Relaxed crystal structures

RhO(OH) (R3m), no spin, relaxed in r2SCAN:
{"group": "R3m", "cell": {"a": 3.119, "c": 13.222}, "sites": [["Rh", "3a", 0, 0, 0], ["O", "3a", 0, 0, 0.4079], ["O", "3a", 0, 0, 0.5942], ["H", "3a", 0, 0, 0.488]]}

CoO(OH) (Pca21), relaxed in r2SCAN:
{"group": "Pca2_1", "cell": {"a": 5.431, "b": 4.138, "c": 4.865}, "sites": [["Co", "4a", 0.8835, 0.7418, 0.25], ["O", "4a", 0.1407, 0.9948, 0.426], ["O", "4a", 0.3591, 0.5077, 0.5731], ["H", "4a", 0.2387, 0.7866, 0.4926]]}

CoO(OH) (P212121), relaxed in r2SCAN:
{"group": "P2_12_12_1", "cell": {"a": 4.635, "b": 4.122, "c": 5.682}, "sites": [["Co", "4a", 0.2479, 0.998, 0.125], ["O", "4a", 0.6044, 0.2393, 0.1251], ["O", "4a", 0.8956, 0.7592, 0.1249], ["H", "4a", 0.7419, 0.016, 0.1248]]}

RhO(OH) (P212121), no spin, relaxed in r2SCAN:
{"group": "P2_12_12_1", "cell": {"a": 4.934, "b": 4.289, "c": 6.195}, "sites": [["Rh", "4a", 0.2478, 0.9979, 0.125], ["O", "4a", 0.6125, 0.2314, 0.1251], ["O", "4a", 0.8874, 0.7676, 0.125], ["H", "4a", 0.7407, 0.0188, 0.1247]]}
